Relaxed surfaces of BaLaAu3 (Cmcm)

Miller indices refer to the conventional cell with roughly a = 4.2 Å, b = 29.4 Å, c = 4.7 Å. A slab's termination, or an adsorbate's site, needn't be the most stable one. Unless it was free, the lattice is the bulk crystal's, which may come from another functional.

A (131) slab with CO2H added as an adsorbate (18 Au, 6 Ba, 1 C, 1 H, 6 La and 2 O atoms), relaxed in r2SCAN with the first 16 atoms held:
34
Lattice="6.2558 0 0 -2.0878 15.304 0 0 0 22.8182" pbc="T T F"
Au 3.256 2.393 6.822
Au 1.492 7.366 6.877
La 4.65 7.785 6.885
Ba 0.193 3.724 7.091
Au 3.002 12.968 7.142
Ba -0.111 14.511 7.308
Au 3.293 5.118 7.457
Au 5.097 0.433 7.588
Au 4.694 10.743 7.73
La 1.541 10.351 7.776
Au 5.101 6.39 9.532
Au 0.554 1.442 9.588
La 1.977 6.777 9.797
Au 0.186 12.149 9.846
Ba 3.668 2.656 10.011
Ba 3.279 13.595 10.307
Au 0.459 4.125 10.464
La -1.284 9.46 10.47
Au 0.125 14.801 10.733
Au 1.839 9.851 10.807
Au 2.249 5.401 12.49
Au 3.96 0.456 12.727
La 5.383 5.941 12.734
Au 3.71 11.116 12.802
Ba 0.811 1.736 12.99
Au 3.979 3.224 13.155
Ba 0.554 12.468 13.227
Au -0.454 9.022 13.281
Au 3.748 13.829 13.494
La 2.623 8.33 13.597
C 4.226 6.882 14.987
O 5.213 6.111 15.528
O 3.474 7.497 15.773
H 5.195 6.174 16.501

A (131) slab with CO2H added as an adsorbate (18 Au, 6 Ba, 1 C, 1 H, 6 La and 2 O atoms), relaxed in r2SCAN with the first 16 atoms held:
34
Lattice="6.2558 0 0 -2.0878 15.304 0 0 0 22.8182" pbc="T T F"
Au 3.256 2.393 6.822
Au 1.492 7.366 6.877
La 4.65 7.785 6.885
Ba 0.193 3.724 7.091
Au 3.002 12.968 7.142
Ba -0.111 14.511 7.308
Au 3.293 5.118 7.457
Au 5.097 0.433 7.588
Au 4.694 10.743 7.73
La 1.541 10.351 7.776
Au 5.101 6.39 9.532
Au 0.554 1.442 9.588
La 1.977 6.777 9.797
Au 0.186 12.149 9.846
Ba 3.668 2.656 10.011
Ba 3.279 13.595 10.307
Au 0.506 4.099 10.479
La -1.252 9.47 10.502
Au 0.132 14.8 10.743
Au 1.872 9.867 10.759
La 5.375 5.878 12.543
Au 2.238 5.517 12.589
Au 3.952 0.494 12.734
Au 3.73 11.16 12.754
Ba 0.808 1.726 13.009
Au 3.948 3.267 13.169
Au -0.896 8.829 13.411
Ba 0.585 12.472 13.386
Au 3.771 13.872 13.465
La 2.228 8.581 13.603
C 1.417 10.344 15.308
O 1.846 9.353 15.929
O 0.924 11.37 16.052
H 0.982 11.139 16.999

A (131) slab with CO2H added as an adsorbate (18 Au, 6 Ba, 1 C, 1 H, 6 La and 2 O atoms), relaxed in r2SCAN with the first 16 atoms held:
34
Lattice="6.2558 0 0 -2.0878 15.304 0 0 0 22.8182" pbc="T T F"
Au 3.256 2.393 6.822
Au 1.492 7.366 6.877
La 4.65 7.785 6.885
Ba 0.193 3.724 7.091
Au 3.002 12.968 7.142
Ba -0.111 14.511 7.308
Au 3.293 5.118 7.457
Au 5.097 0.433 7.588
Au 4.694 10.743 7.73
La 1.541 10.351 7.776
Au 5.101 6.39 9.532
Au 0.554 1.442 9.588
La 1.977 6.777 9.797
Au 0.186 12.149 9.846
Ba 3.668 2.656 10.011
Ba 3.279 13.595 10.307
Au 0.525 4.106 10.481
La -1.265 9.46 10.535
Au 0.132 14.808 10.737
Au 1.855 9.862 10.804
La 5.398 5.917 12.545
Au 2.277 5.482 12.555
Au 3.986 0.494 12.713
Au 3.761 11.175 12.794
Ba 0.838 1.743 13.018
Au 3.983 3.259 13.171
Ba 0.633 12.563 13.307
Au -0.728 8.826 13.495
Au 3.816 13.889 13.471
La 2.443 8.495 13.562
C 0.445 9.874 15.058
H -1.123 10.909 15.305
O 1.613 9.72 15.482
O -0.222 10.895 15.683

A (131) slab (18 Au, 6 Ba and 6 La atoms), relaxed in r2SCAN with the first 16 atoms held:
30
Lattice="6.2558 0 0 -2.0878 15.304 0 0 0 22.8182" pbc="T T F"
Au 3.256 2.393 6.822
Au 1.492 7.366 6.877
La 4.65 7.785 6.885
Ba 0.193 3.724 7.091
Au 3.002 12.968 7.142
Ba -0.111 14.511 7.308
Au 3.293 5.118 7.457
Au 5.097 0.433 7.588
Au 4.694 10.743 7.73
La 1.541 10.351 7.776
Au 5.101 6.39 9.532
Au 0.554 1.442 9.588
La 1.977 6.777 9.797
Au 0.186 12.149 9.846
Ba 3.668 2.656 10.011
Ba 3.279 13.595 10.307
Au 0.512 4.101 10.475
La -1.285 9.475 10.524
Au 0.131 14.806 10.74
Au 1.842 9.858 10.794
La 5.427 5.9 12.55
Au 2.28 5.508 12.582
Au 3.951 0.513 12.725
Au 3.672 11.132 12.856
Ba 0.816 1.746 13.011
Au 3.965 3.28 13.177
Ba 0.516 12.52 13.226
La 2.334 8.463 13.444
Au -0.774 8.871 13.436
Au 3.709 13.857 13.487

A (131) slab with CO2H added as an adsorbate (18 Au, 6 Ba, 1 C, 1 H, 6 La and 2 O atoms), relaxed in r2SCAN with the first 16 atoms held:
34
Lattice="6.2558 0 0 -2.0878 15.304 0 0 0 22.8182" pbc="T T F"
Au 3.256 2.393 6.822
Au 1.492 7.366 6.877
La 4.65 7.785 6.885
Ba 0.193 3.724 7.091
Au 3.002 12.968 7.142
Ba -0.111 14.511 7.308
Au 3.293 5.118 7.457
Au 5.097 0.433 7.588
Au 4.694 10.743 7.73
La 1.541 10.351 7.776
Au 5.101 6.39 9.532
Au 0.554 1.442 9.588
La 1.977 6.777 9.797
Au 0.186 12.149 9.846
Ba 3.668 2.656 10.011
Ba 3.279 13.595 10.307
Au 0.481 4.115 10.482
La 4.958 9.466 10.488
Au 0.128 14.803 10.728
Au 1.82 9.848 10.804
Au 2.421 5.479 12.482
Au 3.946 0.473 12.724
La -0.699 5.868 12.776
Au 3.638 11.124 12.823
Ba 0.813 1.704 12.998
Au 3.988 3.226 13.137
Ba 0.499 12.496 13.217
Au -0.723 8.951 13.33
Au 3.703 13.834 13.51
La 2.384 8.394 13.572
O 0.026 5.892 15.089
O 1.615 7.38 15.611
C 0.8 6.465 15.894
H 0.761 6.139 16.945

A (131) slab with CO2H added as an adsorbate (18 Au, 6 Ba, 1 C, 1 H, 6 La and 2 O atoms), relaxed in r2SCAN with the first 16 atoms held:
34
Lattice="6.2558 0 0 -2.0878 15.304 0 0 0 22.8182" pbc="T T F"
Au 3.256 2.393 6.822
Au 1.492 7.366 6.877
La 4.65 7.785 6.885
Ba 0.193 3.724 7.091
Au 3.002 12.968 7.142
Ba -0.111 14.511 7.308
Au 3.293 5.118 7.457
Au 5.097 0.433 7.588
Au 4.694 10.743 7.73
La 1.541 10.351 7.776
Au 5.101 6.39 9.532
Au 0.554 1.442 9.588
La 1.977 6.777 9.797
Au 0.186 12.149 9.846
Ba 3.668 2.656 10.011
Ba 3.279 13.595 10.307
Au 0.51 4.101 10.475
La -1.266 9.464 10.484
Au 0.133 14.803 10.742
Au 1.853 9.87 10.778
La 5.391 5.871 12.545
Au 2.251 5.54 12.598
Au 3.953 0.493 12.737
Au 3.736 11.15 12.733
Ba 0.808 1.724 13.01
Au 3.941 3.268 13.166
Au -0.909 8.81 13.376
Ba 0.587 12.475 13.383
Au 3.772 13.864 13.461
La 2.226 8.564 13.634
O 1.374 10.669 15.172
O 2.013 8.752 16.083
C 1.596 9.932 16.176
H 1.415 10.348 17.18

A (131) slab (18 Au, 6 Ba and 6 La atoms), relaxed in HSE06+D4 with the first 16 atoms held:
30
Lattice="6.2558 0 0 -2.0878 15.304 0 0 0 22.8182" pbc="T T F"
Au 3.256 2.393 6.822
Au 1.492 7.366 6.877
La 4.65 7.785 6.885
Ba 0.193 3.724 7.091
Au 3.002 12.968 7.142
Ba -0.111 14.511 7.308
Au 3.293 5.118 7.457
Au 5.097 0.433 7.588
Au 4.694 10.743 7.73
La 1.541 10.351 7.776
Au 5.101 6.39 9.532
Au 0.554 1.442 9.588
La 1.977 6.777 9.797
Au 0.186 12.149 9.846
Ba 3.668 2.656 10.011
Ba 3.279 13.595 10.307
Au 0.512 4.1 10.45
La -1.275 9.455 10.48
Au 0.131 14.805 10.725
Au 1.852 9.886 10.774
Au 2.307 5.481 12.529
La -0.8 5.916 12.516
Au 3.992 0.517 12.669
Au 3.706 11.142 12.784
Ba 0.851 1.773 12.975
Au 4.003 3.279 13.147
Ba 0.557 12.516 13.216
La 2.386 8.453 13.383
Au -0.729 8.894 13.376
Au 3.756 13.866 13.455

A (131) slab with CO2H added as an adsorbate (18 Au, 6 Ba, 1 C, 1 H, 6 La and 2 O atoms), relaxed in HSE06+D4 with the first 16 atoms held:
34
Lattice="6.2558 0 0 -2.0878 15.304 0 0 0 22.8182" pbc="T T F"
Au 3.256 2.393 6.822
Au 1.492 7.366 6.877
La 4.65 7.785 6.885
Ba 0.193 3.724 7.091
Au 3.002 12.968 7.142
Ba -0.111 14.511 7.308
Au 3.293 5.118 7.457
Au 5.097 0.433 7.588
Au 4.694 10.743 7.73
La 1.541 10.351 7.776
Au 5.101 6.39 9.532
Au 0.554 1.442 9.588
La 1.977 6.777 9.797
Au 0.186 12.149 9.846
Ba 3.668 2.656 10.011
Ba 3.279 13.595 10.307
Au 0.468 4.121 10.439
La 4.958 9.44 10.416
Au 0.124 14.799 10.719
Au 1.82 9.868 10.815
Au 2.306 5.37 12.433
Au 4.003 0.455 12.669
La -0.812 5.956 12.672
Au 3.753 11.114 12.745
Ba 0.851 1.756 12.957
Au 4.035 3.219 13.131
Au -0.384 9.012 13.173
Ba 0.6 12.456 13.204
La 2.705 8.308 13.535
Au 3.792 13.828 13.457
C 4.282 6.865 14.936
O 5.254 6.105 15.484
O 3.527 7.488 15.703
H 5.251 6.191 16.451

A (131) slab with CO2H added as an adsorbate (18 Au, 6 Ba, 1 C, 1 H, 6 La and 2 O atoms), relaxed in HSE06+D4 with the first 16 atoms held:
34
Lattice="6.2558 0 0 -2.0878 15.304 0 0 0 22.8182" pbc="T T F"
Au 3.256 2.393 6.822
Au 1.492 7.366 6.877
La 4.65 7.785 6.885
Ba 0.193 3.724 7.091
Au 3.002 12.968 7.142
Ba -0.111 14.511 7.308
Au 3.293 5.118 7.457
Au 5.097 0.433 7.588
Au 4.694 10.743 7.73
La 1.541 10.351 7.776
Au 5.101 6.39 9.532
Au 0.554 1.442 9.588
La 1.977 6.777 9.797
Au 0.186 12.149 9.846
Ba 3.668 2.656 10.011
Ba 3.279 13.595 10.307
La 4.964 9.445 10.436
Au 0.508 4.104 10.568
Au 0.128 14.798 10.712
Au 1.815 9.87 10.796
Au 2.48 5.458 12.429
Au 3.999 0.474 12.657
Au 3.684 11.13 12.74
La -0.655 5.903 12.756
Ba 0.869 1.71 12.987
Au 4.063 3.227 13.105
Ba 0.545 12.47 13.17
Au -0.637 8.989 13.251
La 2.473 8.388 13.508
Au 3.751 13.83 13.476
O 0.105 5.926 15.041
O 1.713 7.388 15.542
C 0.894 6.486 15.829
H 0.868 6.157 16.882

A (131) slab with C added as an adsorbate (18 Au, 6 Ba, 1 C and 6 La atoms), relaxed in RPBE with the first 16 atoms held:
31
Lattice="6.3795 0 0 -2.1297 15.6287 0 0 0 22.9307" pbc="T T F"
Au 3.318 2.453 6.767
Au 1.528 7.575 6.846
La 4.742 7.963 6.941
Ba 0.203 3.808 7.118
Au 3.02 13.219 7.105
Au 3.363 5.247 7.428
Ba -0.101 14.837 7.354
Au 5.211 0.442 7.559
La 1.567 10.565 7.812
Au 4.773 10.941 7.754
Au 0.564 1.479 9.632
Au 5.203 6.558 9.597
La 2.019 6.928 9.82
Au 0.184 12.384 9.907
Ba 3.737 2.714 10.066
Ba 3.346 13.879 10.364
Au 0.433 4.184 10.41
La -1.149 9.626 10.654
Au 2.055 10.237 10.774
Au 0.149 15.119 10.79
C 1.385 6.941 12.207
Au 2.487 5.215 12.749
La -0.767 6.057 12.671
Au 4.095 0.424 12.85
Au 3.757 11.418 12.91
Ba 0.919 1.723 13.092
Ba 0.551 12.808 13.323
Au 4.146 3.174 13.351
La 2.208 8.645 13.467
Au -0.962 9.144 13.701
Au 3.884 14.151 13.726

A (131) slab with C added as an adsorbate (18 Au, 6 Ba, 1 C and 6 La atoms), relaxed in RPBE with the first 16 atoms held:
31
Lattice="6.3795 0 0 -2.1297 15.6287 0 0 0 22.9307" pbc="T T F"
Au 3.318 2.453 6.767
Au 1.528 7.575 6.846
La 4.742 7.963 6.941
Ba 0.203 3.808 7.118
Au 3.02 13.219 7.105
Au 3.363 5.247 7.428
Ba -0.101 14.837 7.354
Au 5.211 0.442 7.559
La 1.567 10.565 7.812
Au 4.773 10.941 7.754
Au 0.564 1.479 9.632
Au 5.203 6.558 9.597
La 2.019 6.928 9.82
Au 0.184 12.384 9.907
Ba 3.737 2.714 10.066
Ba 3.346 13.879 10.364
Au 0.549 4.207 10.48
Au 2.136 10.182 10.745
La -1.059 9.531 10.822
Au 0.127 15.109 10.772
Au 2.456 5.555 12.583
C 0.015 8.241 12.611
La -0.761 6.032 12.671
Au 3.967 0.502 12.841
Au 3.526 11.496 12.991
Ba 0.807 1.77 13.067
Au 4.083 3.297 13.4
Ba 0.442 12.886 13.435
La 2.105 8.644 13.478
Au 3.796 14.251 13.702
Au -0.906 9.739 13.997

A (131) slab with C added as an adsorbate (18 Au, 6 Ba, 1 C and 6 La atoms), relaxed in RPBE with the first 16 atoms held:
31
Lattice="6.3795 0 0 -2.1297 15.6287 0 0 0 22.9307" pbc="T T F"
Au 3.318 2.453 6.767
Au 1.528 7.575 6.846
La 4.742 7.963 6.941
Ba 0.203 3.808 7.118
Au 3.02 13.219 7.105
Au 3.363 5.247 7.428
Ba -0.101 14.837 7.354
Au 5.211 0.442 7.559
La 1.567 10.565 7.812
Au 4.773 10.941 7.754
Au 0.564 1.479 9.632
Au 5.203 6.558 9.597
La 2.019 6.928 9.82
Au 0.184 12.384 9.907
Ba 3.737 2.714 10.066
Ba 3.346 13.879 10.364
Au 0.42 4.219 10.524
La 5.008 9.512 10.687
Au 0.115 15.107 10.801
Au 1.794 10.227 10.858
C 3.809 7.49 11.56
Au 2.016 5.287 12.82
La 5.268 6.01 12.771
Au 3.992 0.391 12.894
Au 3.755 11.313 13.028
Ba 0.777 1.764 13.082
La 2.521 8.396 13.289
Ba 0.546 12.721 13.34
Au 4.009 3.207 13.369
Au 3.843 14.111 13.677
Au -0.648 9.129 13.772

A (131) slab (18 Au, 6 Ba and 6 La atoms), relaxed in RPBE with the first 16 atoms held:
30
Lattice="6.3795 0 0 -2.1297 15.6287 0 0 0 22.9307" pbc="T T F"
Au 3.318 2.453 6.767
Au 1.528 7.575 6.846
La 4.742 7.963 6.941
Ba 0.203 3.808 7.118
Au 3.02 13.219 7.105
Au 3.363 5.247 7.428
Ba -0.101 14.837 7.354
Au 5.211 0.442 7.559
La 1.567 10.565 7.812
Au 4.773 10.941 7.754
Au 0.564 1.479 9.632
Au 5.203 6.558 9.597
La 2.019 6.928 9.82
Au 0.184 12.384 9.907
Ba 3.737 2.714 10.066
Ba 3.346 13.879 10.364
Au 0.516 4.207 10.528
La -1.307 9.666 10.62
Au 1.883 10.04 10.839
Au 0.132 15.112 10.81
La 5.517 6.031 12.624
Au 2.314 5.664 12.673
Au 3.999 0.531 12.875
Au 3.723 11.357 12.993
Ba 0.805 1.764 13.08
Au 4.066 3.381 13.323
Ba 0.502 12.781 13.317
La 2.362 8.64 13.5
Au -0.811 9.018 13.587
Au 3.765 14.148 13.658

A (131) slab with N added as an adsorbate (18 Au, 6 Ba, 6 La and 1 N atoms), relaxed in RPBE with the first 16 atoms held:
31
Lattice="6.3795 0 0 -2.1297 15.6287 0 0 0 22.9307" pbc="T T F"
Au 3.318 2.453 6.767
Au 1.528 7.575 6.846
La 4.742 7.963 6.941
Ba 0.203 3.808 7.118
Au 3.02 13.219 7.105
Au 3.363 5.247 7.428
Ba -0.101 14.837 7.354
Au 5.211 0.442 7.559
La 1.567 10.565 7.812
Au 4.773 10.941 7.754
Au 0.564 1.479 9.632
Au 5.203 6.558 9.597
La 2.019 6.928 9.82
Au 0.184 12.384 9.907
Ba 3.737 2.714 10.066
Ba 3.346 13.879 10.364
Au 0.427 4.245 10.523
La 4.867 9.491 10.736
Au 0.107 15.105 10.802
Au 1.649 10.189 10.869
N 3.593 7.692 11.779
La 5.077 6.118 12.66
Au 3.947 0.468 12.887
Au 1.843 5.332 12.917
Au 3.64 11.363 13.05
Ba 0.729 1.791 13.08
Au 3.934 3.298 13.335
Ba 0.462 12.775 13.331
La 2.309 8.477 13.4
Au 3.766 14.161 13.685
Au -0.803 9.209 13.834

A (131) slab (24 Au, 8 Ba and 8 La atoms), relaxed in r2SCAN:
40
Lattice="6.2558 0 0 -2.0878 15.304 0 0 0 25.7788" pbc="T T F"
Au 3.261 2.387 8.101
Au 1.513 7.353 8.104
La 4.682 7.77 8.216
Ba 0.197 3.731 8.298
Au 3.027 12.961 8.407
Ba -0.097 14.515 8.493
Au 3.296 5.107 8.726
Au 5.101 0.42 8.826
La 1.562 10.347 9.004
Au 4.706 10.732 9.033
Au 0.582 1.503 10.753
Au 5.076 6.416 10.85
La 1.952 6.809 11.014
Au 0.205 12.179 11.038
Ba 3.68 2.711 11.291
Ba 3.316 13.596 11.57
Au 0.519 4.151 11.689
La -1.222 9.49 11.836
Au 0.195 14.86 11.852
Au 1.912 9.894 11.978
Au 2.256 5.41 13.801
Au 3.973 0.444 13.927
La 5.39 5.814 13.943
Au 3.649 11.153 14.09
Ba 0.852 1.708 14.208
Ba 0.488 12.593 14.488
Au 3.963 3.125 14.741
La 2.216 8.495 14.765
Au -0.908 8.888 14.929
Au 3.586 13.801 15.026
Au -0.538 4.572 16.746
La 2.606 4.956 16.775
Au -0.933 14.884 16.953
Au 0.872 10.197 17.053
Ba 4.265 0.789 17.286
Au 1.141 2.343 17.372
Ba 3.971 11.573 17.481
La -0.514 7.534 17.563
Au 2.655 7.95 17.675
Au 0.907 12.917 17.678

A (111) slab (24 Au, 8 Ba and 8 La atoms), relaxed in r2SCAN with the first 14 atoms held:
40
Lattice="6.2558 0 0 1.3893 14.6591 0 0 0 27.4986" pbc="T T F"
Au 5.387 9.12 11.373
Au 3.997 0.695 12.037
Ba 0.869 2.011 12.178
Au 3.997 3.499 12.336
Au 7.125 10.83 13.118
Ba 3.997 12.318 13.277
Au 7.125 13.635 13.417
Au 5.736 5.21 14.082
La 2.608 5.62 14.125
La 5.736 8.38 14.42
Au 2.608 8.79 14.463
Au 1.218 0.365 15.128
Ba 4.346 1.682 15.268
Au 1.218 3.17 15.427
Au 4.956 5.933 8.098
La 1.838 6.328 8.129
La 4.984 8.967 8.412
Au 1.853 9.365 8.47
Au 0.47 1.044 9.119
Ba 3.65 2.384 9.095
Au 0.483 3.827 9.176
Au 3.651 11.177 10.017
Ba 6.828 12.662 10.12
Au 3.687 13.946 10.29
Au 2.264 5.485 10.972
La 5.392 5.936 11.066
La 2.262 8.706 11.368
Au 4.307 10.544 16.231
Ba 1.218 12.05 16.345
Au 4.323 13.342 16.598
Au 2.955 4.916 17.117
La 6.076 5.339 17.09
La 2.943 8.036 17.369
Au 6.082 8.479 17.481
Au 4.661 2.879 18.236
Au 4.649 0.072 18.359
Ba 1.504 1.335 18.392
Au 1.625 10.199 19.019
Ba 4.73 11.642 19.411
Au 1.689 12.994 19.463

A (101) slab (42 Au, 14 Ba and 14 La atoms), relaxed in r2SCAN:
70
Lattice="6.2558 0 0 0 29.1529 0 0 0 25.125" pbc="T T F"
Ba 3.631 2.139 7.927
Ba 0.503 12.438 7.927
Au 0.43 0.806 8.039
Au 3.558 13.771 8.039
Au 3.631 20.138 8.089
La 0.51 20.547 8.073
La 3.638 23.183 8.073
Au 0.503 23.592 8.089
Au 0.486 3.618 8.186
Au 3.614 10.959 8.186
Au 5.429 15.391 9.349
Au 2.301 28.338 9.349
Ba 2.327 16.697 9.357
Au 5.416 18.163 9.416
Au 2.288 25.566 9.416
Ba 5.455 27.032 9.357
Au 2.277 5.488 9.505
Au 5.405 9.089 9.505
La 5.406 5.94 9.585
La 2.279 8.637 9.585
Au 4.049 0.735 10.9
Au 0.921 13.842 10.9
Au 4.053 3.559 10.969
Au 0.925 11.017 10.969
Au 0.913 20.04 10.99
La 4.04 20.452 11.045
La 0.912 23.277 11.045
Au 4.041 23.69 10.99
Ba 0.881 2.04 11.053
Ba 4.009 12.536 11.053
Au 5.736 5.454 12.563
La 2.608 5.862 12.563
La 5.736 8.715 12.563
Au 2.608 9.122 12.563
Au 2.608 15.372 12.563
Ba 5.736 16.65 12.563
Au 2.608 18.162 12.563
Au 5.736 25.568 12.563
Ba 2.608 27.079 12.563
Au 5.736 28.358 12.563
Ba 4.335 2.04 14.072
Ba 1.207 12.536 14.072
Au 4.303 20.04 14.135
La 1.176 20.452 14.08
La 4.304 23.277 14.08
Au 1.175 23.69 14.135
Au 1.167 0.735 14.225
Au 1.162 3.559 14.156
Au 4.29 11.017 14.156
Au 4.295 13.842 14.225
La 6.065 5.94 15.54
La 2.937 8.637 15.54
Au 2.939 5.488 15.62
Au 6.067 9.089 15.62
Au 6.055 18.163 15.709
Au 2.927 25.566 15.709
Au 6.042 15.391 15.776
Ba 2.889 16.697 15.768
Ba 6.017 27.032 15.768
Au 2.914 28.338 15.776
Au 4.73 3.618 16.939
Au 1.602 10.959 16.939
Au 1.585 20.138 17.036
Au 4.712 23.592 17.036
Au 4.786 0.806 17.086
Au 1.658 13.771 17.086
La 4.705 20.547 17.052
La 1.578 23.183 17.052
Ba 1.584 2.139 17.198
Ba 4.712 12.438 17.198

A (010) slab (6 Au, 2 Ba and 2 La atoms), relaxed in r2SCAN:
10
Lattice="4.1693 0 0 0 4.6639 0 0 0 28.8133" pbc="T T F"
Au 0 1.166 7.986
Ba 2.085 3.498 9.258
Au 0 1.166 10.778
Au 0 3.498 12.55
La 2.085 1.166 13.043
La 0 3.498 15.77
Au 2.085 1.166 16.263
Au 2.085 3.498 18.035
Ba 0 1.166 19.556
Au 2.085 3.498 20.828
